Relaxed structures from a DFT study of an adlayer of CH on Si-terminated TaSi2(10-12)

They can include metastable forms and reference structures, such as a clean host or a free molecule. Learned potentials proposed many of the starting structures, and made any amorphous part.

A slab (C6H6Si60Ta27), relaxed in rev-vdW-DF2 with the first 45 atoms held:
99
Lattice="14.3049 0 0 -4.6427 10.6756 0 0 0 22.5" pbc="T T F"
Si 10.787 1.638 6
Si 6.519 2.264 6.038
Si -0.298 5.197 6
Si 9.74 5.822 6.038
Si 2.923 8.755 6
Si -1.344 9.381 6.038
Si 13.721 0.529 6.488
Si 2.636 4.087 6.488
Si 5.857 7.646 6.488
Ta 8.317 0.564 6.88
Si 4.068 1.101 6.86
Ta 11.538 4.123 6.88
Si 7.289 4.66 6.86
Ta 0.454 7.681 6.88
Si 10.509 8.218 6.86
Ta 0.257 3.004 7.31
Ta 3.478 6.563 7.31
Ta 6.698 10.121 7.31
Ta 1.67 0.107 7.74
Ta 4.891 3.665 7.74
Ta 8.112 7.224 7.74
Si 9.069 3.049 7.759
Si -2.015 6.607 7.759
Si 1.205 10.166 7.759
Si 12.182 1.921 8.132
Si 1.098 5.48 8.132
Si 4.319 9.038 8.132
Si 6.761 2.045 8.581
Si 2.493 2.671 8.62
Si 9.981 5.604 8.581
Si 5.714 6.229 8.62
Si -1.103 9.162 8.581
Si 8.935 9.788 8.62
Si 9.695 0.936 9.069
Si -1.389 4.494 9.069
Si 1.831 8.053 9.069
Si 0.042 1.508 9.442
Si 3.263 5.067 9.442
Si 6.483 8.625 9.442
Ta 4.291 0.971 9.461
Ta 7.512 4.53 9.461
Ta 10.733 8.088 9.461
Ta 10.536 3.411 9.891
Ta -0.548 6.97 9.891
Ta 2.672 10.528 9.891
Ta 11.937 0.509 10.3
Si 5.031 3.445 10.315
Ta 0.85 4.075 10.314
Si 8.274 7.006 10.342
Ta 4.077 7.618 10.296
Si -2.82 10.57 10.336
Si 8.158 2.303 10.664
Si 11.386 5.859 10.704
Si 0.317 9.423 10.667
Si 2.753 2.497 11.21
Si 12.8 3.043 11.164
Si 5.958 6.031 11.229
Si 1.698 6.628 11.179
Si 9.191 9.611 11.21
Si 4.939 10.157 11.178
Si 5.629 1.332 11.701
Si 8.842 4.888 11.66
Si -2.218 8.472 11.691
Ta 3.521 4.988 12.045
Ta 0.334 1.43 12.127
Si 10.297 1.931 12.08
Si -0.792 5.527 12.076
Ta 6.783 8.512 12.116
Si 2.46 9.066 12.105
Ta 3.286 0.253 12.439
Ta 6.552 3.721 12.364
Ta 9.745 7.307 12.499
Ta 7.887 0.897 12.812
Ta 0.061 8.046 12.826
Si 12.261 0.636 12.912
Si 1.193 4.196 12.915
Ta 11.056 4.498 12.88
Si 4.399 7.746 12.922
Si 4.204 2.688 13.245
Si 7.208 5.928 13.398
Si -3.811 9.631 13.36
Si 8.855 3.206 13.642
Si 1.002 10.434 13.641
Si 12.868 2.877 13.702
Si 1.867 6.447 13.708
Si 5.042 10.009 13.702
C 1.662 0.501 13.802
Si -2.035 7.002 13.8
C 8.014 7.49 13.786
C 0.388 2.925 13.919
C 3.714 6.349 13.87
C 6.873 9.995 13.904
C 10.742 6.124 14.227
H 1.661 0.883 14.825
H 4.137 6.066 14.841
H 8.024 7.848 14.82
H 0.786 2.703 14.915
H 7.282 9.761 14.893
H 10.338 6.176 15.243

A slab (C9H9Si60Ta27), relaxed in rev-vdW-DF2 with the first 45 atoms held:
105
Lattice="14.3049 0 0 -4.6427 10.6756 0 0 0 22.5" pbc="T T F"
Si 10.787 1.638 6
Si 6.519 2.264 6.038
Si -0.298 5.197 6
Si 9.74 5.822 6.038
Si 2.923 8.755 6
Si -1.344 9.381 6.038
Si 13.721 0.529 6.488
Si 2.636 4.087 6.488
Si 5.857 7.646 6.488
Ta 8.317 0.564 6.88
Si 4.068 1.101 6.86
Ta 11.538 4.123 6.88
Si 7.289 4.66 6.86
Ta 0.454 7.681 6.88
Si 10.509 8.218 6.86
Ta 0.257 3.004 7.31
Ta 3.478 6.563 7.31
Ta 6.698 10.121 7.31
Ta 1.67 0.107 7.74
Ta 4.891 3.665 7.74
Ta 8.112 7.224 7.74
Si 9.069 3.049 7.759
Si -2.015 6.607 7.759
Si 1.205 10.166 7.759
Si 12.182 1.921 8.132
Si 1.098 5.48 8.132
Si 4.319 9.038 8.132
Si 6.761 2.045 8.581
Si 2.493 2.671 8.62
Si 9.981 5.604 8.581
Si 5.714 6.229 8.62
Si -1.103 9.162 8.581
Si 8.935 9.788 8.62
Si 9.695 0.936 9.069
Si -1.389 4.494 9.069
Si 1.831 8.053 9.069
Si 0.042 1.508 9.442
Si 3.263 5.067 9.442
Si 6.483 8.625 9.442
Ta 4.291 0.971 9.461
Ta 7.512 4.53 9.461
Ta 10.733 8.088 9.461
Ta 10.536 3.411 9.891
Ta -0.548 6.97 9.891
Ta 2.672 10.528 9.891
Ta 11.941 0.514 10.322
Si 5.052 3.458 10.33
Ta 0.856 4.072 10.322
Si 8.273 7.016 10.33
Ta 4.077 7.631 10.322
Si -2.811 10.575 10.33
Si 8.178 2.306 10.671
Si 11.399 5.865 10.671
Si 0.315 9.423 10.671
Si 2.732 2.479 11.215
Si 12.778 3.005 11.169
Si 5.953 6.037 11.215
Si 1.694 6.563 11.169
Si 9.174 9.596 11.215
Si 4.915 10.122 11.169
Si 5.642 1.334 11.666
Si 8.863 4.893 11.666
Si -2.221 8.451 11.665
Ta 0.305 1.36 12.091
Si 10.323 1.996 12.101
Ta 3.526 4.919 12.091
Si -0.761 5.555 12.101
Ta 6.747 8.478 12.091
Si 2.46 9.113 12.101
Ta 3.329 0.21 12.466
Ta 6.55 3.768 12.466
Ta 9.77 7.327 12.466
Ta 7.897 0.974 12.839
Ta 11.117 4.533 12.839
Ta 0.033 8.091 12.839
Si 11.857 0.272 12.98
Si 0.772 3.831 12.98
Si 3.993 7.389 12.98
Si 4.115 2.534 13.316
Si 7.336 6.092 13.316
Si -3.748 9.65 13.316
Si 12.939 2.892 13.69
Si 1.855 6.45 13.69
Si 5.075 10.008 13.69
C 1.662 0.564 13.772
Si 9.045 3.415 13.771
C 4.883 4.122 13.772
Si -2.039 6.975 13.772
C 8.105 7.68 13.772
Si 1.182 10.533 13.771
C 13.145 1.085 13.945
C 2.062 4.643 13.945
C 5.282 8.202 13.945
C 7.549 2.544 14.242
C 10.771 6.101 14.243
C -0.314 9.661 14.242
H 1.589 0.946 14.797
H 4.81 4.505 14.796
H 8.03 8.063 14.796
H 13.533 0.692 14.89
H 2.449 4.25 14.89
H 5.669 7.809 14.89
H 7.074 2.634 15.222
H 10.295 6.193 15.222
H -0.789 9.751 15.223

A slab (C9H9Si60Ta27), relaxed in rev-vdW-DF2 with the first 45 atoms held:
105
Lattice="14.3049 0 0 -4.6427 10.6756 0 0 0 22.5" pbc="T T F"
Si 10.787 1.638 6
Si 6.519 2.264 6.038
Si -0.298 5.197 6
Si 9.74 5.822 6.038
Si 2.923 8.755 6
Si -1.344 9.381 6.038
Si 13.721 0.529 6.488
Si 2.636 4.087 6.488
Si 5.857 7.646 6.488
Ta 8.317 0.564 6.88
Si 4.068 1.101 6.86
Ta 11.538 4.123 6.88
Si 7.289 4.66 6.86
Ta 0.454 7.681 6.88
Si 10.509 8.218 6.86
Ta 0.257 3.004 7.31
Ta 3.478 6.563 7.31
Ta 6.698 10.121 7.31
Ta 1.67 0.107 7.74
Ta 4.891 3.665 7.74
Ta 8.112 7.224 7.74
Si 9.069 3.049 7.759
Si -2.015 6.607 7.759
Si 1.205 10.166 7.759
Si 12.182 1.921 8.132
Si 1.098 5.48 8.132
Si 4.319 9.038 8.132
Si 6.761 2.045 8.581
Si 2.493 2.671 8.62
Si 9.981 5.604 8.581
Si 5.714 6.229 8.62
Si -1.103 9.162 8.581
Si 8.935 9.788 8.62
Si 9.695 0.936 9.069
Si -1.389 4.494 9.069
Si 1.831 8.053 9.069
Si 0.042 1.508 9.442
Si 3.263 5.067 9.442
Si 6.483 8.625 9.442
Ta 4.291 0.971 9.461
Ta 7.512 4.53 9.461
Ta 10.733 8.088 9.461
Ta 10.536 3.411 9.891
Ta -0.548 6.97 9.891
Ta 2.672 10.528 9.891
Ta 11.937 0.505 10.3
Si 5.05 3.446 10.336
Ta 0.853 4.064 10.3
Si 8.271 7.004 10.336
Ta 4.074 7.622 10.3
Si -2.813 10.563 10.336
Si 8.16 2.301 10.681
Si 11.381 5.859 10.681
Si 0.297 9.417 10.681
Si 2.756 2.486 11.206
Si 12.816 3.03 11.155
Si 5.976 6.045 11.206
Si 1.731 6.589 11.156
Si 9.197 9.604 11.206
Si 4.952 10.148 11.156
Si 5.631 1.305 11.666
Si 8.851 4.863 11.667
Si -2.233 8.422 11.667
Ta 0.353 1.4 12.126
Si 10.293 1.962 12.07
Ta 3.574 4.959 12.126
Si -0.791 5.52 12.07
Ta 6.794 8.517 12.126
Si 2.43 9.08 12.07
Ta 3.305 0.175 12.473
Ta 6.526 3.733 12.473
Ta 9.747 7.292 12.473
Ta 7.887 0.937 12.85
Ta 11.108 4.495 12.85
Si 12.252 0.636 12.902
Si 1.168 4.194 12.903
Si 4.389 7.753 12.903
Ta 0.024 8.054 12.85
Si 4.038 2.472 13.343
Si 7.258 6.031 13.344
Si -3.825 9.589 13.343
Si 12.891 2.842 13.701
Si 1.807 6.401 13.702
Si 5.028 9.959 13.702
C 1.622 0.444 13.815
Si 9.021 3.34 13.773
C 4.843 4.002 13.815
Si -2.063 6.899 13.773
C 8.064 7.561 13.815
Si 1.157 10.459 13.773
C 0.419 2.884 13.903
C 3.64 6.443 13.903
C 6.861 10.002 13.903
C 7.492 2.519 14.243
C 10.714 6.077 14.244
C -0.37 9.635 14.244
H 1.629 0.802 14.846
H 4.85 4.36 14.846
H 8.071 7.92 14.846
H 0.819 2.669 14.899
H 4.04 6.228 14.899
H 7.261 9.787 14.9
H 7.021 2.58 15.228
H 10.243 6.138 15.228
H -0.842 9.698 15.228

A slab (C9H9Si60Ta27), relaxed in rev-vdW-DF2 with the first 45 atoms held:
105
Lattice="14.3049 0 0 -4.6427 10.6756 0 0 0 22.5" pbc="T T F"
Si 10.787 1.638 6
Si 6.519 2.264 6.038
Si -0.298 5.197 6
Si 9.74 5.822 6.038
Si 2.923 8.755 6
Si -1.344 9.381 6.038
Si 13.721 0.529 6.488
Si 2.636 4.087 6.488
Si 5.857 7.646 6.488
Ta 8.317 0.564 6.88
Si 4.068 1.101 6.86
Ta 11.538 4.123 6.88
Si 7.289 4.66 6.86
Ta 0.454 7.681 6.88
Si 10.509 8.218 6.86
Ta 0.257 3.004 7.31
Ta 3.478 6.563 7.31
Ta 6.698 10.121 7.31
Ta 1.67 0.107 7.74
Ta 4.891 3.665 7.74
Ta 8.112 7.224 7.74
Si 9.069 3.049 7.759
Si -2.015 6.607 7.759
Si 1.205 10.166 7.759
Si 12.182 1.921 8.132
Si 1.098 5.48 8.132
Si 4.319 9.038 8.132
Si 6.761 2.045 8.581
Si 2.493 2.671 8.62
Si 9.981 5.604 8.581
Si 5.714 6.229 8.62
Si -1.103 9.162 8.581
Si 8.935 9.788 8.62
Si 9.695 0.936 9.069
Si -1.389 4.494 9.069
Si 1.831 8.053 9.069
Si 0.042 1.508 9.442
Si 3.263 5.067 9.442
Si 6.483 8.625 9.442
Ta 4.291 0.971 9.461
Ta 7.512 4.53 9.461
Ta 10.733 8.088 9.461
Ta 10.536 3.411 9.891
Ta -0.548 6.97 9.891
Ta 2.672 10.528 9.891
Ta 11.942 0.497 10.31
Si 5.018 3.45 10.311
Ta 0.851 4.068 10.321
Si 8.275 7.015 10.332
Ta 4.074 7.629 10.327
Si -2.813 10.571 10.331
Si 8.182 2.305 10.669
Si 11.376 5.861 10.684
Si 0.326 9.429 10.681
Si 2.722 2.474 11.215
Si 12.775 2.993 11.168
Si 5.961 6.036 11.236
Si 1.684 6.554 11.165
Si 9.195 9.594 11.19
Si 4.906 10.129 11.195
Si 5.665 1.359 11.671
Si 8.856 4.859 11.672
Si -2.215 8.441 11.664
Ta 0.307 1.352 12.085
Si 10.371 1.999 12.12
Ta 3.516 4.912 12.093
Si -0.79 5.531 12.085
Ta 6.744 8.47 12.13
Si 2.451 9.151 12.119
Ta 6.487 3.795 12.43
Ta 3.339 0.212 12.463
Ta 9.783 7.33 12.461
Ta 7.946 0.967 12.8
Ta 11.109 4.486 12.84
Ta 0.021 8.105 12.851
Si 11.842 0.253 12.961
Si 0.74 3.824 12.986
Si 3.971 7.412 12.982
Si 4.122 2.507 13.315
Si -3.739 9.642 13.303
Si 7.572 6.107 13.383
Si 12.907 2.844 13.695
Si 1.841 6.457 13.683
C 8.107 7.839 13.748
Si 5.042 10.019 13.725
C 1.671 0.547 13.772
Si 8.741 3.375 13.775
C 4.801 4.125 13.754
Si -2.049 6.958 13.79
Si 5.876 0.012 13.854
C 13.147 1.036 13.932
C 2.028 4.65 13.945
C 5.267 8.209 13.959
C 10.753 6.048 14.222
C -0.245 9.713 14.212
C 7.451 4.602 14.394
H 1.589 0.938 14.792
H 4.784 4.518 14.777
H 8.045 8.147 14.8
H 13.53 0.64 14.877
H 2.419 4.256 14.887
H 5.647 7.803 14.901
H 10.292 6.132 15.212
H -0.722 9.8 15.194
H 6.936 4.504 15.353

A slab (C9H9Si60Ta27), relaxed in rev-vdW-DF2 with the first 45 atoms held:
105
Lattice="14.3049 0 0 -4.6427 10.6756 0 0 0 22.5" pbc="T T F"
Si 10.787 1.638 6
Si 6.519 2.264 6.038
Si -0.298 5.197 6
Si 9.74 5.822 6.038
Si 2.923 8.755 6
Si -1.344 9.381 6.038
Si 13.721 0.529 6.488
Si 2.636 4.087 6.488
Si 5.857 7.646 6.488
Ta 8.317 0.564 6.88
Si 4.068 1.101 6.86
Ta 11.538 4.123 6.88
Si 7.289 4.66 6.86
Ta 0.454 7.681 6.88
Si 10.509 8.218 6.86
Ta 0.257 3.004 7.31
Ta 3.478 6.563 7.31
Ta 6.698 10.121 7.31
Ta 1.67 0.107 7.74
Ta 4.891 3.665 7.74
Ta 8.112 7.224 7.74
Si 9.069 3.049 7.759
Si -2.015 6.607 7.759
Si 1.205 10.166 7.759
Si 12.182 1.921 8.132
Si 1.098 5.48 8.132
Si 4.319 9.038 8.132
Si 6.761 2.045 8.581
Si 2.493 2.671 8.62
Si 9.981 5.604 8.581
Si 5.714 6.229 8.62
Si -1.103 9.162 8.581
Si 8.935 9.788 8.62
Si 9.695 0.936 9.069
Si -1.389 4.494 9.069
Si 1.831 8.053 9.069
Si 0.042 1.508 9.442
Si 3.263 5.067 9.442
Si 6.483 8.625 9.442
Ta 4.291 0.971 9.461
Ta 7.512 4.53 9.461
Ta 10.733 8.088 9.461
Ta 10.536 3.411 9.891
Ta -0.548 6.97 9.891
Ta 2.672 10.528 9.891
Ta 11.944 0.513 10.315
Si 5.048 3.446 10.333
Ta 0.855 4.056 10.291
Si 8.243 7.005 10.32
Ta 4.072 7.624 10.299
Si -2.815 10.568 10.342
Si 8.166 2.305 10.685
Si 11.386 5.853 10.665
Si 0.284 9.411 10.687
Si 2.763 2.49 11.194
Si 12.81 3.045 11.173
Si 5.962 6.045 11.199
Si 1.731 6.579 11.151
Si 4.948 10.15 11.155
Si 9.217 9.606 11.263
Si 5.639 1.302 11.66
Si 8.87 4.885 11.663
Si -2.239 8.389 11.665
Ta 0.351 1.413 12.146
Si 10.287 1.985 12.077
Ta 3.573 4.959 12.121
Si -0.754 5.501 12.069
Ta 6.784 8.524 12.133
Si 2.415 9.06 12.063
Ta 9.697 7.299 12.449
Ta 3.32 0.175 12.47
Ta 6.533 3.746 12.465
Ta 11.149 4.49 12.802
Ta 0.014 8.023 12.843
Si 12.242 0.673 12.917
Ta 7.877 0.959 12.868
Si 1.179 4.205 12.887
Si 4.391 7.757 12.902
Si 4.065 2.472 13.322
Si 7.243 6.023 13.328
Si -3.582 9.564 13.406
Si 12.911 2.904 13.715
Si 1.813 6.422 13.707
Si 5.015 9.972 13.699
C 1.635 0.556 13.784
Si 9.048 3.507 13.824
C 4.851 4.001 13.816
Si -2.327 6.893 13.771
C 8.001 7.568 13.797
Si 1.146 10.457 13.777
C 0.428 2.926 13.921
C 3.643 6.448 13.903
C 6.845 10.035 13.905
C 7.552 2.566 14.218
C -0.376 9.577 14.231
C 10.654 8.057 14.422
H 1.665 0.868 14.832
H 4.847 4.361 14.847
H 8.039 7.936 14.823
H 0.84 2.722 14.914
H 4.047 6.229 14.897
H 7.243 9.806 14.899
H 7.103 2.636 15.213
H -0.819 9.652 15.23
H 10.148 7.946 15.384

A slab (C12H12Si60Ta27), relaxed in rev-vdW-DF2 with the first 45 atoms held:
111
Lattice="14.3049 0 0 -4.6427 10.6756 0 0 0 22.5" pbc="T T F"
Si 10.787 1.638 6
Si 6.519 2.264 6.038
Si -0.298 5.197 6
Si 9.74 5.822 6.038
Si 2.923 8.755 6
Si -1.344 9.381 6.038
Si 13.721 0.529 6.488
Si 2.636 4.087 6.488
Si 5.857 7.646 6.488
Ta 8.317 0.564 6.88
Si 4.068 1.101 6.86
Ta 11.538 4.123 6.88
Si 7.289 4.66 6.86
Ta 0.454 7.681 6.88
Si 10.509 8.218 6.86
Ta 0.257 3.004 7.31
Ta 3.478 6.563 7.31
Ta 6.698 10.121 7.31
Ta 1.67 0.107 7.74
Ta 4.891 3.665 7.74
Ta 8.112 7.224 7.74
Si 9.069 3.049 7.759
Si -2.015 6.607 7.759
Si 1.205 10.166 7.759
Si 12.182 1.921 8.132
Si 1.098 5.48 8.132
Si 4.319 9.038 8.132
Si 6.761 2.045 8.581
Si 2.493 2.671 8.62
Si 9.981 5.604 8.581
Si 5.714 6.229 8.62
Si -1.103 9.162 8.581
Si 8.935 9.788 8.62
Si 9.695 0.936 9.069
Si -1.389 4.494 9.069
Si 1.831 8.053 9.069
Si 0.042 1.508 9.442
Si 3.263 5.067 9.442
Si 6.483 8.625 9.442
Ta 4.291 0.971 9.461
Ta 7.512 4.53 9.461
Ta 10.733 8.088 9.461
Ta 10.536 3.411 9.891
Ta -0.548 6.97 9.891
Ta 2.672 10.528 9.891
Ta 11.931 0.487 10.287
Si 5.049 3.458 10.345
Ta 0.849 4.053 10.3
Si -2.814 10.55 10.339
Si 8.282 6.993 10.354
Ta 4.074 7.633 10.357
Si 8.172 2.285 10.677
Si 11.394 5.872 10.687
Si 0.298 9.446 10.654
Si 2.755 2.494 11.204
Si 12.783 3.043 11.22
Si 5.957 6.01 11.209
Si 1.703 6.595 11.205
Si 9.199 9.56 11.192
Si 4.933 10.149 11.23
Si 8.918 4.893 11.585
Si -2.2 8.445 11.615
Si 5.64 1.325 11.65
Si 10.324 1.908 12.003
Si -0.815 5.485 12.002
Ta 0.344 1.37 12.118
Ta 3.525 4.953 12.139
Ta 6.804 8.431 12.116
Si 2.372 9.086 12.088
Ta 3.296 0.208 12.465
Ta 6.571 3.705 12.501
Ta 9.79 7.251 12.507
Si 12.296 0.51 12.8
Ta 7.898 0.942 12.843
Ta -0.012 8.122 12.828
Si 1.106 4.117 12.874
Ta 11.111 4.475 12.851
Si 4.244 7.817 13.021
Si 4.084 2.494 13.325
Si 7.318 5.945 13.339
Si -3.809 9.54 13.354
C 1.605 0.417 13.808
Si 12.814 2.661 13.766
C 4.869 4.036 13.811
Si 1.619 6.296 13.807
C 8.07 7.487 13.815
C 6.954 9.908 13.842
Si 1.076 10.625 13.782
Si 5.115 9.878 13.88
C 0.306 2.891 13.951
C 8.053 2.95 13.956
C 3.434 6.489 13.99
Si -1.507 6.398 14.065
C 10.983 6.277 14.182
C -0.416 9.658 14.209
Si 9.739 2.254 14.359
H 1.611 0.762 14.845
C 11.341 3.148 14.776
H 4.832 4.431 14.828
H 8.074 7.871 14.837
H 7.394 9.759 14.837
C 9.088 0.571 14.866
H 0.779 2.675 14.916
H 7.491 3.085 14.906
C 0.141 6.668 14.862
H 3.881 6.232 14.958
H 10.529 6.184 15.181
H -0.805 9.689 15.234
H 8.395 0.477 15.706
H 11.484 3.646 15.748
H 0.241 7.197 15.819

A slab (C12H12Si60Ta27), relaxed in rev-vdW-DF2 with the first 45 atoms held:
111
Lattice="14.3049 0 0 -4.6427 10.6756 0 0 0 22.5" pbc="T T F"
Si 10.787 1.638 6
Si 6.519 2.264 6.038
Si -0.298 5.197 6
Si 9.74 5.822 6.038
Si 2.923 8.755 6
Si -1.344 9.381 6.038
Si 13.721 0.529 6.488
Si 2.636 4.087 6.488
Si 5.857 7.646 6.488
Ta 8.317 0.564 6.88
Si 4.068 1.101 6.86
Ta 11.538 4.123 6.88
Si 7.289 4.66 6.86
Ta 0.454 7.681 6.88
Si 10.509 8.218 6.86
Ta 0.257 3.004 7.31
Ta 3.478 6.563 7.31
Ta 6.698 10.121 7.31
Ta 1.67 0.107 7.74
Ta 4.891 3.665 7.74
Ta 8.112 7.224 7.74
Si 9.069 3.049 7.759
Si -2.015 6.607 7.759
Si 1.205 10.166 7.759
Si 12.182 1.921 8.132
Si 1.098 5.48 8.132
Si 4.319 9.038 8.132
Si 6.761 2.045 8.581
Si 2.493 2.671 8.62
Si 9.981 5.604 8.581
Si 5.714 6.229 8.62
Si -1.103 9.162 8.581
Si 8.935 9.788 8.62
Si 9.695 0.936 9.069
Si -1.389 4.494 9.069
Si 1.831 8.053 9.069
Si 0.042 1.508 9.442
Si 3.263 5.067 9.442
Si 6.483 8.625 9.442
Ta 4.291 0.971 9.461
Ta 7.512 4.53 9.461
Ta 10.733 8.088 9.461
Ta 10.536 3.411 9.891
Ta -0.548 6.97 9.891
Ta 2.672 10.528 9.891
Ta 11.937 0.509 10.325
Si 5.055 3.465 10.314
Ta 0.852 4.068 10.325
Si 8.276 7.023 10.314
Ta 4.073 7.626 10.325
Si -2.808 10.582 10.313
Si 8.122 2.344 10.741
Si 11.344 5.903 10.742
Si 0.259 9.461 10.742
Si 12.8 3.021 11.086
Si 1.717 6.58 11.086
Si 4.938 10.139 11.086
Si 2.746 2.461 11.223
Si 5.967 6.02 11.225
Si 9.187 9.578 11.225
Si 5.589 1.384 11.697
Si 8.81 4.943 11.697
Si -2.274 8.501 11.697
Ta 0.293 1.417 11.995
Ta 3.514 4.976 11.995
Ta 6.735 8.535 11.995
Si 10.293 1.848 12.061
Si -0.79 5.406 12.061
Si 2.43 8.964 12.061
Ta 3.334 0.227 12.483
Ta 6.555 3.786 12.483
Ta 9.776 7.344 12.482
Ta 7.827 0.851 12.864
Ta 11.048 4.41 12.864
Ta -0.037 7.969 12.865
Si 12.352 0.606 12.997
Si 1.268 4.163 12.995
Si 4.489 7.722 12.995
Si 4.117 2.914 13.305
Si 7.339 6.474 13.306
Si -3.747 10.031 13.305
Si -1.27 2.985 13.521
Si 1.951 6.541 13.521
Si 5.171 10.1 13.521
C 11.317 2.259 13.717
C 0.232 5.819 13.717
C 3.453 9.377 13.718
C 0.494 2.76 13.901
C 3.715 6.319 13.902
C 6.935 9.877 13.901
Si 5.461 0.458 14.061
Si 8.682 4.017 14.06
Si -2.402 7.575 14.06
C 7.805 2.416 14.185
C 11.027 5.973 14.188
C -0.058 9.532 14.187
C 3.938 1.51 14.4
C 7.158 5.069 14.4
C 10.38 8.627 14.401
H 10.774 2.024 14.637
H -0.312 5.583 14.638
H 2.909 9.141 14.638
H 0.855 2.385 14.864
H 4.076 5.944 14.864
H 7.297 9.502 14.864
H 7.255 2.412 15.141
H 10.478 5.969 15.143
H -0.608 9.528 15.144
H 3.412 1.432 15.358
H 6.633 4.991 15.358
H 9.855 8.55 15.358

A slab (C12H12Si60Ta27), relaxed in rev-vdW-DF2 with the first 45 atoms held:
111
Lattice="14.3049 0 0 -4.6427 10.6756 0 0 0 22.5" pbc="T T F"
Si 10.787 1.638 6
Si 6.519 2.264 6.038
Si -0.298 5.197 6
Si 9.74 5.822 6.038
Si 2.923 8.755 6
Si -1.344 9.381 6.038
Si 13.721 0.529 6.488
Si 2.636 4.087 6.488
Si 5.857 7.646 6.488
Ta 8.317 0.564 6.88
Si 4.068 1.101 6.86
Ta 11.538 4.123 6.88
Si 7.289 4.66 6.86
Ta 0.454 7.681 6.88
Si 10.509 8.218 6.86
Ta 0.257 3.004 7.31
Ta 3.478 6.563 7.31
Ta 6.698 10.121 7.31
Ta 1.67 0.107 7.74
Ta 4.891 3.665 7.74
Ta 8.112 7.224 7.74
Si 9.069 3.049 7.759
Si -2.015 6.607 7.759
Si 1.205 10.166 7.759
Si 12.182 1.921 8.132
Si 1.098 5.48 8.132
Si 4.319 9.038 8.132
Si 6.761 2.045 8.581
Si 2.493 2.671 8.62
Si 9.981 5.604 8.581
Si 5.714 6.229 8.62
Si -1.103 9.162 8.581
Si 8.935 9.788 8.62
Si 9.695 0.936 9.069
Si -1.389 4.494 9.069
Si 1.831 8.053 9.069
Si 0.042 1.508 9.442
Si 3.263 5.067 9.442
Si 6.483 8.625 9.442
Ta 4.291 0.971 9.461
Ta 7.512 4.53 9.461
Ta 10.733 8.088 9.461
Ta 10.536 3.411 9.891
Ta -0.548 6.97 9.891
Ta 2.672 10.528 9.891
Ta 11.941 0.52 10.341
Si 5.054 3.458 10.31
Ta 0.856 4.067 10.329
Si 8.249 7.02 10.298
Ta 4.073 7.646 10.327
Si -2.814 10.571 10.324
Si 8.145 2.339 10.744
Si 11.352 5.886 10.692
Si 0.258 9.464 10.745
Si 12.828 3.02 11.09
Si 1.727 6.58 11.081
Si 4.933 10.188 11.107
Si 2.746 2.45 11.225
Si 5.959 6.029 11.211
Si 9.177 9.568 11.255
Si 8.843 4.906 11.637
Si 5.598 1.374 11.708
Si -2.265 8.466 11.681
Ta 0.3 1.37 12.038
Ta 3.526 4.968 11.983
Ta 6.708 8.552 11.989
Si 10.315 1.949 12.113
Si -0.778 5.407 12.091
Si 2.424 8.979 12.068
Ta 3.332 0.21 12.499
Ta 6.554 3.793 12.463
Ta 9.696 7.283 12.479
Ta 7.841 0.902 12.909
Ta 11.108 4.611 12.925
Ta -0.008 7.954 12.851
Si 12.326 0.64 13.01
Si 1.299 4.146 12.997
Si 4.486 7.738 12.988
Si 4.121 2.917 13.298
Si 7.27 6.525 13.33
Si -3.683 9.839 13.336
Si -1.256 3.019 13.523
Si 1.985 6.545 13.514
Si 5.157 10.098 13.529
C 0.298 5.792 13.72
C 3.428 9.403 13.729
C 11.317 2.366 13.751
Si -2.417 7.133 13.813
C 0.507 2.748 13.902
C 3.744 6.316 13.885
C 6.915 9.914 13.915
Si 5.446 0.46 14.095
Si 8.567 4.228 14.097
C 8.023 2.493 14.209
C -0.072 9.527 14.154
C 6.914 5.068 14.332
C 10.449 8.314 14.349
C 3.92 1.518 14.396
C 10.011 5.498 14.397
H -0.241 5.575 14.647
H 2.889 9.146 14.646
H 10.796 2.157 14.692
H 4.106 5.949 14.849
H 0.855 2.389 14.876
H 7.29 9.538 14.872
H -0.651 9.429 15.09
H 7.493 2.324 15.167
H 3.372 1.45 15.342
H 6.412 4.981 15.301
H 9.828 5.981 15.36
H 10.031 8.266 15.361
